Relaxed structures: amorphous Al0.9Ho0.1O0.91N0.39 on GaN

The learned potential PET-MAD made the insulator by melting and quenching. DFT then relaxed each cell, the stacks only partly.

A periodic stack with two interfaces, and hydrogen caps where the channel is cut (Al54Ga120H18Ho6N146O60), relaxed in r2SCAN:
404
Lattice="9.5674 5.5237 0 -9.5674 5.5237 0 0 0 47.4436" pbc="T T T"
Ga -0.016 0.008 0.044
Ga 4.809 2.8 0.006
Ga -3.142 5.548 0.031
Ga -1.562 2.78 0.145
Ga 0.091 5.513 0.064
Ga 1.621 8.274 0.12
Ga 4.782 8.266 0.05
N 0.028 1.835 0.64
N -7.932 4.637 0.605
N -4.762 4.623 0.572
N 6.401 7.335 0.646
N -6.351 7.374 0.574
N -3.164 7.377 0.642
N -1.562 4.629 0.68
N 1.645 4.597 0.706
N 4.848 4.603 0.689
N 0.01 7.373 0.671
N 3.203 7.358 0.665
N -1.566 10.113 0.67
Ga 0.013 1.842 2.597
Ga 3.191 1.847 2.556
Ga -7.965 4.613 2.587
Ga -4.785 4.61 2.573
Ga -1.589 4.613 2.622
Ga 1.605 4.601 2.604
Ga 4.791 4.605 2.602
Ga 6.379 7.35 2.599
Ga -3.186 7.373 2.589
Ga -0.007 7.365 2.609
Ga 3.19 7.352 2.606
Ga -1.598 10.123 2.603
N 0 0 3.237
N -4.784 2.762 3.237
N -1.595 2.762 3.237
N 1.595 2.762 3.237
N 4.784 2.762 3.237
N -6.378 5.524 3.237
N -3.189 5.524 3.237
N 0 5.524 3.237
N 3.189 5.524 3.237
N 6.378 5.524 3.237
N -1.595 8.286 3.237
N 1.595 8.286 3.237
Ga 0 0 5.194
Ga -4.784 2.762 5.194
Ga -1.595 2.762 5.194
Ga 1.595 2.762 5.194
Ga 4.784 2.762 5.194
Ga -6.378 5.524 5.194
Ga -3.189 5.524 5.194
Ga 0 5.524 5.194
Ga 3.189 5.524 5.194
Ga 6.378 5.524 5.194
Ga -1.595 8.286 5.194
Ga 1.595 8.286 5.194
N -3.189 1.841 5.835
N 0 1.841 5.835
N 3.189 1.841 5.835
N -7.973 4.603 5.835
N -4.784 4.603 5.835
N -1.595 4.603 5.835
N 1.595 4.603 5.835
N 4.784 4.603 5.835
N 7.973 4.603 5.835
N -3.189 7.365 5.835
N 0 7.365 5.835
N 3.189 7.365 5.835
Ga -3.189 1.841 7.791
Ga 0 1.841 7.791
Ga 3.189 1.841 7.791
Ga -7.973 4.603 7.791
Ga -4.784 4.603 7.791
Ga -1.595 4.603 7.791
Ga 1.595 4.603 7.791
Ga 4.784 4.603 7.791
Ga 7.973 4.603 7.791
Ga -3.189 7.365 7.791
Ga 0 7.365 7.791
Ga 3.189 7.365 7.791
N 0 0 8.432
N -4.784 2.762 8.432
N -1.595 2.762 8.432
N 1.595 2.762 8.432
N 4.784 2.762 8.432
N -6.378 5.524 8.432
N -3.189 5.524 8.432
N 0 5.524 8.432
N 3.189 5.524 8.432
N 6.378 5.524 8.432
N -1.595 8.286 8.432
N 1.595 8.286 8.432
Ga 0 0 10.389
Ga -4.784 2.762 10.389
Ga -1.595 2.762 10.389
Ga 1.595 2.762 10.389
Ga 4.784 2.762 10.389
Ga -6.378 5.524 10.389
Ga -3.189 5.524 10.389
Ga 0 5.524 10.389
Ga 3.189 5.524 10.389
Ga 6.378 5.524 10.389
Ga -1.595 8.286 10.389
Ga 1.595 8.286 10.389
N -3.189 1.841 11.029
N 0 1.841 11.029
N 3.189 1.841 11.029
N -7.973 4.603 11.029
N -4.784 4.603 11.029
N -1.595 4.603 11.029
N 1.595 4.603 11.029
N 4.784 4.603 11.029
N 7.973 4.603 11.029
N -3.189 7.365 11.029
N 0 7.365 11.029
N 3.189 7.365 11.029
H -3.189 1.841 12.049
H 0 1.841 12.049
H 3.189 1.841 12.049
H -7.973 4.603 12.049
H -1.595 4.603 12.049
H 4.784 4.603 12.049
H -3.189 7.365 12.049
H 0 7.365 12.049
H 3.189 7.365 12.049
H -3.189 1.841 16.009
H 0 1.841 16.009
H 3.189 1.841 16.009
H -7.973 4.603 16.009
H -1.595 4.603 16.009
H 4.784 4.603 16.009
H -3.189 7.365 16.009
H 0 7.365 16.009
H 3.189 7.365 16.009
N -3.189 1.841 17.029
N 0 1.841 17.029
N 3.189 1.841 17.029
N -7.973 4.603 17.029
N -4.784 4.603 17.029
N -1.595 4.603 17.029
N 1.595 4.603 17.029
N 4.784 4.603 17.029
N 7.973 4.603 17.029
N -3.189 7.365 17.029
N 0 7.365 17.029
N 3.189 7.365 17.029
Ga 0 0 17.669
Ga -4.784 2.762 17.669
Ga -1.595 2.762 17.669
Ga 1.595 2.762 17.669
Ga 4.784 2.762 17.669
Ga -6.378 5.524 17.669
Ga -3.189 5.524 17.669
Ga 0 5.524 17.669
Ga 3.189 5.524 17.669
Ga 6.378 5.524 17.669
Ga -1.595 8.286 17.669
Ga 1.595 8.286 17.669
N 0 0 19.626
N -4.784 2.762 19.626
N -1.595 2.762 19.626
N 1.595 2.762 19.626
N 4.784 2.762 19.626
N -6.378 5.524 19.626
N -3.189 5.524 19.626
N 0 5.524 19.626
N 3.189 5.524 19.626
N 6.378 5.524 19.626
N -1.595 8.286 19.626
N 1.595 8.286 19.626
Ga -3.189 1.841 20.266
Ga 0 1.841 20.266
Ga 3.189 1.841 20.266
Ga -7.973 4.603 20.266
Ga -4.784 4.603 20.266
Ga -1.595 4.603 20.266
Ga 1.595 4.603 20.266
Ga 4.784 4.603 20.266
Ga 7.973 4.603 20.266
Ga -3.189 7.365 20.266
Ga 0 7.365 20.266
Ga 3.189 7.365 20.266
N -3.189 1.841 22.223
N 0 1.841 22.223
N 3.189 1.841 22.223
N -7.973 4.603 22.223
N -4.784 4.603 22.223
N -1.595 4.603 22.223
N 1.595 4.603 22.223
N 4.784 4.603 22.223
N 7.973 4.603 22.223
N -3.189 7.365 22.223
N 0 7.365 22.223
N 3.189 7.365 22.223
Ga 0 0 22.863
Ga -4.784 2.762 22.863
Ga -1.595 2.762 22.863
Ga 1.595 2.762 22.863
Ga 4.784 2.762 22.863
Ga -6.378 5.524 22.863
Ga -3.189 5.524 22.863
Ga 0 5.524 22.863
Ga 3.189 5.524 22.863
Ga 6.378 5.524 22.863
Ga -1.595 8.286 22.863
Ga 1.595 8.286 22.863
N 0 0 24.82
N -4.784 2.762 24.82
N -1.595 2.762 24.82
N 1.595 2.762 24.82
N 4.784 2.762 24.82
N -6.378 5.524 24.82
N -3.189 5.524 24.82
N 0 5.524 24.82
N 3.189 5.524 24.82
N 6.378 5.524 24.82
N -1.595 8.286 24.82
N 1.595 8.286 24.82
Ga 3.188 1.852 25.437
Ga -7.989 4.615 25.441
Ga -4.787 4.605 25.411
Ga -3.201 7.353 25.449
Ga 3.19 7.361 25.409
Ga 0 1.826 25.502
Ga -1.581 4.606 25.501
Ga 1.584 4.609 25.498
Ga 4.787 4.603 25.495
Ga 7.962 4.617 25.513
Ga -0.004 7.358 25.464
Ga 6.379 7.359 25.47
N -4.849 4.592 27.317
N 3.174 7.354 27.315
N 3.164 1.869 27.372
N -8.024 4.646 27.372
N -3.241 7.309 27.368
N -0.008 7.394 27.416
N 6.346 7.362 27.425
N -0.006 1.781 27.479
N -1.553 4.595 27.458
N 1.56 4.612 27.466
N 4.758 4.581 27.472
N 7.896 4.624 27.495
Ga -6.409 5.554 27.909
Ga 1.611 8.33 27.899
Ga 4.733 8.298 27.912
Ga -1.596 2.724 28.046
Ga 3.165 5.538 28.046
Ga -4.8 8.248 28.031
Ga -1.658 8.268 27.968
Ga 1.578 2.755 28.054
Ga -3.236 5.43 28.058
Ga 6.294 5.546 28.215
Ga 0.005 5.591 28.222
Ga -0.035 10.977 28.222
O -1.956 7.918 29.742
O 1.988 8.524 29.713
O -4.912 2.927 29.835
O -6.485 5.615 29.796
O 3.186 5.986 29.825
O -1.663 2.596 29.909
O 1.749 2.665 29.915
N -3.421 5.226 29.891
O -4.862 7.849 29.913
O 5.986 5.813 30.044
N 0.26 5.89 30.145
O -0.138 10.668 30.052
Al -3.383 6.954 30.425
Al -6.255 3.989 30.47
Al -3.06 3.568 30.64
Al -6.451 7.266 30.58
Al 1.78 6.94 30.654
Al 4.562 6.774 30.773
Al -0.893 7.154 30.959
Ho 0.114 3.799 31.08
Al 0.796 9.833 31.408
Ho 7.727 6.167 31.564
O 0.416 8.084 31.632
O -3.745 2.174 31.797
O -1.888 4.104 31.874
O 3.05 7.097 31.925
O -7.017 4.164 32.025
N -2.442 6.98 32.015
O -6.459 7.28 32.299
O -9.469 5.466 32.541
Al -2.495 5.363 32.894
O 7.027 4.638 32.962
N 0.648 3.673 33.176
Al -2.676 8.394 33.209
O -4.021 4.6 33.383
Al 2.07 2.539 33.541
Al -3.708 2.794 33.515
Al 2.584 7.943 33.493
O -4.212 7.972 33.881
N -2.104 1.933 33.995
Al -8.816 5.337 34.177
Ho -5.47 6.15 34.213
O 4.28 7.876 34.216
O -1.46 5.143 34.288
O -1.398 7.897 34.301
O 1.352 9.065 34.31
Al -0.824 3.365 34.423
Al 7.166 5.634 34.551
O 2.264 6.408 34.587
Al 1.441 4.762 34.695
N -7.649 6.572 34.681
N 2.868 3.686 34.776
Al 4.602 3.464 35.132
Al -0.156 8.73 35.208
N -0.721 10.514 35.341
N 5.475 5.134 35.354
Al -1.448 6.477 35.44
Al 4.001 6.487 35.352
N 0.241 3.866 35.94
O -5.33 7.429 36.095
O -0.181 7.396 36.349
O -2.822 6.492 36.358
Ho 1.969 2.361 36.535
O -2.57 3.242 36.911
Al 8.916 5.594 37.07
Al -4.311 6.34 37.097
N 4.375 6.981 37.104
N -5.178 4.738 37.339
Al 5.442 5.36 37.251
Al -0.947 3.646 37.43
Al -4.244 3.103 37.478
O -0.072 1.671 37.59
O 7.215 5.198 37.736
N 3.991 4.487 38.112
Al -0.222 7.123 38.099
O -0.798 5.443 38.185
Al 3.325 6.237 38.538
N 0.349 10.274 38.503
N 1.576 7.295 38.636
Al -5.942 5.623 38.787
N -4.618 7.035 38.787
N 2.351 1.574 39.103
Al 3.831 2.978 39.125
O -3.922 2.41 39.165
N -1.403 8.139 39.237
Al -1.464 9.993 39.173
Al 0.509 0.961 39.306
O -1.064 3.3 39.31
Al 1.522 9.075 39.304
Al -3.066 7.339 39.591
Al -2.298 2.128 39.837
O -6.469 4.278 39.883
Al -1.179 5.006 39.879
N 8.154 6.044 40.235
Al 1.499 6.668 40.352
O -2.503 5.963 40.538
N 3.306 6.313 40.541
O 3.516 3.178 40.919
Ho 4.504 8.413 40.947
O -3.402 8.533 40.895
N 0.102 5.712 40.986
Al 2.497 1.714 41.059
O 1.072 8.392 41.062
O 0.968 0.877 41.207
O -2.799 3.071 41.257
Ho -1.422 7.798 41.647
Al -0.632 0.413 41.944
Al 4.914 2.844 42.149
Al 3.344 5.615 42.306
O -6.047 6.891 42.545
Al -2.009 2.911 42.748
Al 0.231 5.35 42.694
Al 1.703 8.292 42.712
O -1.062 9.954 42.946
N 3.267 7.397 42.989
O -0.918 1.656 43.105
O 4.576 4.435 43.089
O -5.008 4.324 43.189
O 1.818 4.811 43.192
O -3.298 7.617 43.212
O 0.28 7.206 43.331
O -1.222 4.467 43.365
O 1.827 9.959 43.407
Al -6.202 5.481 43.548
O -3.435 2.247 43.572
Al 4.474 8.294 43.968
Al -1.487 10.086 44.672
Al 4.858 4.557 44.861
Al -3.064 7.419 44.89
Al 1.798 4.538 44.974
Al -1.444 4.639 45.105
Al 0.054 7.324 45.082
Al 1.456 10.081 45.108
Al -3.024 1.767 45.166
O -6.601 5.432 45.447
N 6.54 5.453 45.432
N -1.496 8.296 45.456
O 1.436 2.951 45.584
N 3.355 5.216 45.6
N 0.134 5.531 45.582
O -2.829 5.73 45.585
O -4.399 8.392 45.603
O -0.061 10.79 45.605
O -1.839 2.999 45.738
O 4.948 8.042 45.687
O 1.387 8.388 45.68
Ga -6.339 5.566 47.35
Ga 1.609 2.792 47.353
Ga 3.248 5.496 47.4
Ga 6.419 5.462 47.41
Ga -1.568 8.301 47.402

A periodic stack with two interfaces, and hydrogen caps where the channel is cut (Al54Ga120H18Ho6N146O60), relaxed in r2SCAN:
404
Lattice="9.5674 5.5237 0 -9.5674 5.5237 0 0 0 47.7332" pbc="T T T"
Ga -4.75 2.803 0.046
Ga -6.315 5.519 0.046
Ga -1.47 2.677 0.123
Ga -9.479 5.473 0.052
Ga 3.296 5.52 0.107
N 0.036 7.327 0.546
N -1.532 4.546 0.633
N 1.663 4.6 0.605
N 4.908 4.572 0.601
N -3.084 7.32 0.626
N -1.544 10.147 0.63
N 1.67 10.077 0.639
N 0.165 1.794 0.695
N -3.142 1.866 0.67
N -4.729 4.618 0.689
N -6.234 7.359 0.65
N 3.226 7.367 0.67
Ga 0.006 7.363 2.542
Ga -3.189 1.841 2.607
Ga 0.03 1.831 2.616
Ga -4.776 4.608 2.614
Ga -1.589 4.602 2.592
Ga 1.598 4.6 2.58
Ga 4.809 4.59 2.571
Ga 7.974 4.607 2.586
Ga -6.357 7.367 2.586
Ga -3.179 7.361 2.571
Ga 3.185 7.374 2.598
Ga 1.606 10.116 2.587
N 0 0 3.237
N -4.784 2.762 3.237
N -1.595 2.762 3.237
N 1.595 2.762 3.237
N 4.784 2.762 3.237
N -6.378 5.524 3.237
N -3.189 5.524 3.237
N 0 5.524 3.237
N 3.189 5.524 3.237
N 6.378 5.524 3.237
N -1.595 8.286 3.237
N 1.595 8.286 3.237
Ga 0 0 5.194
Ga -4.784 2.762 5.194
Ga -1.595 2.762 5.194
Ga 1.595 2.762 5.194
Ga 4.784 2.762 5.194
Ga -6.378 5.524 5.194
Ga -3.189 5.524 5.194
Ga 0 5.524 5.194
Ga 3.189 5.524 5.194
Ga 6.378 5.524 5.194
Ga -1.595 8.286 5.194
Ga 1.595 8.286 5.194
N -3.189 1.841 5.835
N 0 1.841 5.835
N 3.189 1.841 5.835
N -7.973 4.603 5.835
N -4.784 4.603 5.835
N -1.595 4.603 5.835
N 1.595 4.603 5.835
N 4.784 4.603 5.835
N 7.973 4.603 5.835
N -3.189 7.365 5.835
N 0 7.365 5.835
N 3.189 7.365 5.835
Ga -3.189 1.841 7.792
Ga 0 1.841 7.792
Ga 3.189 1.841 7.792
Ga -7.973 4.603 7.792
Ga -4.784 4.603 7.792
Ga -1.595 4.603 7.792
Ga 1.595 4.603 7.792
Ga 4.784 4.603 7.792
Ga 7.973 4.603 7.792
Ga -3.189 7.365 7.792
Ga 0 7.365 7.792
Ga 3.189 7.365 7.792
N 0 0 8.432
N -4.784 2.762 8.432
N -1.595 2.762 8.432
N 1.595 2.762 8.432
N 4.784 2.762 8.432
N -6.378 5.524 8.432
N -3.189 5.524 8.432
N 0 5.524 8.432
N 3.189 5.524 8.432
N 6.378 5.524 8.432
N -1.595 8.286 8.432
N 1.595 8.286 8.432
Ga 0 0 10.389
Ga -4.784 2.762 10.389
Ga -1.595 2.762 10.389
Ga 1.595 2.762 10.389
Ga 4.784 2.762 10.389
Ga -6.378 5.524 10.389
Ga -3.189 5.524 10.389
Ga 0 5.524 10.389
Ga 3.189 5.524 10.389
Ga 6.378 5.524 10.389
Ga -1.595 8.286 10.389
Ga 1.595 8.286 10.389
N -3.189 1.841 11.029
N 0 1.841 11.029
N 3.189 1.841 11.029
N -7.973 4.603 11.029
N -4.784 4.603 11.029
N -1.595 4.603 11.029
N 1.595 4.603 11.029
N 4.784 4.603 11.029
N 7.973 4.603 11.029
N -3.189 7.365 11.029
N 0 7.365 11.029
N 3.189 7.365 11.029
H -3.189 1.841 12.049
H 0 1.841 12.049
H 3.189 1.841 12.049
H -7.973 4.603 12.049
H -1.595 4.603 12.049
H 4.784 4.603 12.049
H -3.189 7.365 12.049
H 0 7.365 12.049
H 3.189 7.365 12.049
H -3.189 1.841 16.009
H 0 1.841 16.009
H 3.189 1.841 16.009
H -7.973 4.603 16.009
H -1.595 4.603 16.009
H 4.784 4.603 16.009
H -3.189 7.365 16.009
H 0 7.365 16.009
H 3.189 7.365 16.009
N -3.189 1.841 17.029
N 0 1.841 17.029
N 3.189 1.841 17.029
N -7.973 4.603 17.029
N -4.784 4.603 17.029
N -1.595 4.603 17.029
N 1.595 4.603 17.029
N 4.784 4.603 17.029
N 7.973 4.603 17.029
N -3.189 7.365 17.029
N 0 7.365 17.029
N 3.189 7.365 17.029
Ga 0 0 17.669
Ga -4.784 2.762 17.669
Ga -1.595 2.762 17.669
Ga 1.595 2.762 17.669
Ga 4.784 2.762 17.669
Ga -6.378 5.524 17.669
Ga -3.189 5.524 17.669
Ga 0 5.524 17.669
Ga 3.189 5.524 17.669
Ga 6.378 5.524 17.669
Ga -1.595 8.286 17.669
Ga 1.595 8.286 17.669
N 0 0 19.626
N -4.784 2.762 19.626
N -1.595 2.762 19.626
N 1.595 2.762 19.626
N 4.784 2.762 19.626
N -6.378 5.524 19.626
N -3.189 5.524 19.626
N 0 5.524 19.626
N 3.189 5.524 19.626
N 6.378 5.524 19.626
N -1.595 8.286 19.626
N 1.595 8.286 19.626
Ga -3.189 1.841 20.266
Ga 0 1.841 20.266
Ga 3.189 1.841 20.266
Ga -7.973 4.603 20.266
Ga -4.784 4.603 20.266
Ga -1.595 4.603 20.266
Ga 1.595 4.603 20.266
Ga 4.784 4.603 20.266
Ga 7.973 4.603 20.266
Ga -3.189 7.365 20.266
Ga 0 7.365 20.266
Ga 3.189 7.365 20.266
N -3.189 1.841 22.223
N 0 1.841 22.223
N 3.189 1.841 22.223
N -7.973 4.603 22.223
N -4.784 4.603 22.223
N -1.595 4.603 22.223
N 1.595 4.603 22.223
N 4.784 4.603 22.223
N 7.973 4.603 22.223
N -3.189 7.365 22.223
N 0 7.365 22.223
N 3.189 7.365 22.223
Ga 0 0 22.863
Ga -4.784 2.762 22.863
Ga -1.595 2.762 22.863
Ga 1.595 2.762 22.863
Ga 4.784 2.762 22.863
Ga -6.378 5.524 22.863
Ga -3.189 5.524 22.863
Ga 0 5.524 22.863
Ga 3.189 5.524 22.863
Ga 6.378 5.524 22.863
Ga -1.595 8.286 22.863
Ga 1.595 8.286 22.863
N 0 0 24.82
N -4.784 2.762 24.82
N -1.595 2.762 24.82
N 1.595 2.762 24.82
N 4.784 2.762 24.82
N -6.378 5.524 24.82
N -3.189 5.524 24.82
N 0 5.524 24.82
N 3.189 5.524 24.82
N 6.378 5.524 24.82
N -1.595 8.286 24.82
N 1.595 8.286 24.82
Ga -3.193 1.86 25.431
Ga 1.577 4.601 25.442
Ga 4.759 4.593 25.43
Ga 3.179 7.378 25.441
Ga -1.6 10.111 25.434
Ga -0.011 1.848 25.469
Ga -7.97 4.605 25.466
Ga -4.785 4.616 25.535
Ga -1.607 4.613 25.492
Ga -6.391 7.354 25.498
Ga -3.191 7.36 25.511
Ga -0.012 7.376 25.483
N -0.09 1.845 27.425
N -1.675 4.625 27.436
N 1.499 4.608 27.353
N 4.66 4.6 27.381
N 7.874 4.584 27.376
N -0.087 7.434 27.43
N 3.105 7.414 27.37
N 6.308 7.398 27.364
N 1.531 10.159 27.413
N 3.114 1.811 27.461
N -3.255 7.373 27.498
N -4.832 4.627 27.562
Ga 6.275 5.541 27.833
Ga 3.046 5.549 27.927
Ga 9.471 5.522 27.955
Ga -1.678 2.779 28.053
Ga 1.509 2.786 28.084
Ga 4.676 2.772 28.054
Ga -0.068 5.557 28.079
Ga 1.517 8.337 28.063
Ga 4.707 8.265 28.052
Ga -6.483 5.514 28.202
Ga -1.678 8.307 28.156
Ga -3.208 5.544 28.262
O 6.171 5.582 29.682
O 1.551 2.865 29.838
O 2.988 5.876 29.771
O -0.311 10.628 29.766
O -1.794 2.995 29.9
N -0.045 5.714 29.915
O 4.706 7.976 29.917
O -4.848 8.23 29.928
O 1.425 8.352 29.947
O -6.711 5.108 30.051
O -2.157 8.604 30.121
N -3.078 5.639 30.267
Al 4.647 6.262 30.41
Al 7.611 4.86 30.494
Al 1.41 6.612 30.466
Al -1.314 4.666 30.617
Al -3.408 7.424 30.747
Al 1.203 10.19 30.719
Ho -4.801 4.29 31.126
Al 4.132 3.442 31.447
Al 1.068 2.709 31.468
Al -1.924 2.276 31.591
O 0.94 0.948 31.729
N 4.545 5.252 31.928
N 7.568 5.934 32.023
N -0.573 3.55 32.096
O -3.347 3.041 32.227
O 2.509 3.561 32.197
O 1.656 6.453 32.198
O -4.338 7.818 32.319
O 0.422 9.56 32.256
Al 2.835 5.271 32.706
Al 9.312 5.658 32.749
O -5.272 4.314 33.238
Al 5.998 5.56 33.168
Ho 0.436 7.792 33.627
Al -0.787 4.369 33.748
O -1.087 6.18 33.887
Al -3.861 3.264 33.98
O 6.033 4.145 34.145
O 5.362 6.978 34.121
Al -4.443 8.217 34.21
O -0.367 0.541 34.361
O 3.041 5.314 34.435
O -2.42 4.18 34.542
Al -6.307 4.062 34.615
N 2.424 7.932 34.673
O 0.46 4.167 35.002
O 3.442 2.822 35.075
O -3.914 6.788 35.081
Al 3.837 6.786 35.057
Al -2.4 5.913 35.153
Al 2.236 4.134 35.482
O -4.87 3.519 35.635
N -7.467 4.985 35.716
Al 0.155 10.656 35.671
N -0.145 8.747 35.751
Al 1.645 8.66 36.193
Ho -6.228 6.687 36.473
Al -0.095 4.689 36.764
O 4.153 6.618 36.799
N -1.595 6.051 36.894
O -0.529 0.391 37.071
Al -1.21 8.033 37.077
N 1.767 4.844 37.159
Al 4.386 8.377 37.306
O -0.743 3.293 37.505
O -2.66 8.984 37.585
O 1.884 2.168 37.717
Al 0.118 1.858 37.813
N 2.453 8.173 37.783
Al 2.655 6.283 37.864
O -4.668 6.484 38.083
Al -2.876 5.514 38.349
N -4.358 4.003 38.498
Al -3.934 8.118 38.476
O -0.261 8.511 38.618
O 4.263 3.58 38.675
Ho 7.656 5.36 38.728
Al 2.518 3.734 38.869
O -7.267 5.179 39.025
Al 1.464 9.059 39.019
N 5.988 6.734 39.248
Al -5.458 5.249 39.29
O -0.164 1.122 39.435
O -2.693 7.144 39.392
O -2.115 4.415 39.613
N 2.638 5.649 39.649
Al -3.363 2.977 39.676
Al 1.474 0.954 40.054
Al 4.466 6.087 40.101
Al -1.248 7.965 40.072
O 1.994 2.662 40.317
O 1.322 8.603 40.734
Al -0.962 4.911 40.777
N -1.424 9.661 40.918
O -5.291 5.57 40.95
N -0.432 6.594 41.021
Al 1.874 6.838 41.038
O 3.638 7.369 41.189
O 5.188 5.012 41.328
O -3.497 2.971 41.511
Al 0.331 9.825 41.741
O -0.591 3.581 41.814
N -8.084 5.733 41.772
Al 6.882 4.915 42.008
Al -1.994 2.673 42.421
Al -6.258 5.475 42.386
Ho 1.523 2.487 42.517
Al 4.549 8.11 42.458
O 7.332 6.439 42.842
O 1.395 6.572 42.839
Al -0.299 7.129 42.794
Al 4.432 4.849 42.898
O 2.868 4.211 43.248
O -0.079 8.899 43.293
O 6.021 4.109 43.433
O -6.269 6.911 43.447
N -5.556 4.043 43.519
O 4.468 6.576 43.578
O -0.141 1.798 43.853
O -1.53 6.366 43.869
N -2.442 3.332 44.087
Al -1.925 1.541 44.644
Ho 1.864 5.534 44.669
Al -3.999 4.068 44.779
Al -1.509 4.77 44.867
Al 0.018 9.177 45.106
Al -6.472 3.768 45.179
Al 6.321 4.04 45.171
Al -2.735 7.084 45.176
Al -6.056 7.228 45.156
Al 4.8 6.677 45.324
Al 0.488 1.6 45.446
N 6.42 5.83 45.69
N -4.392 8.071 45.657
N 1.58 8.34 45.668
N -1.685 8.562 45.718
N 1.98 2.531 45.813
O -0.011 5.101 45.776
N -3.031 5.379 45.789
O 0.172 10.883 45.832
N -4.92 2.889 45.891
O -6.217 5.478 45.884
O 3.51 5.682 45.994
O -1.083 2.215 46.116
Ga -4.642 8.238 47.632
Ga 1.652 8.24 47.595
Ga 1.765 2.752 47.679
Ga -3.14 5.461 47.709
Ga 0.035 5.452 47.684
Ga 6.477 5.604 47.662
Ga -1.551 8.312 47.67
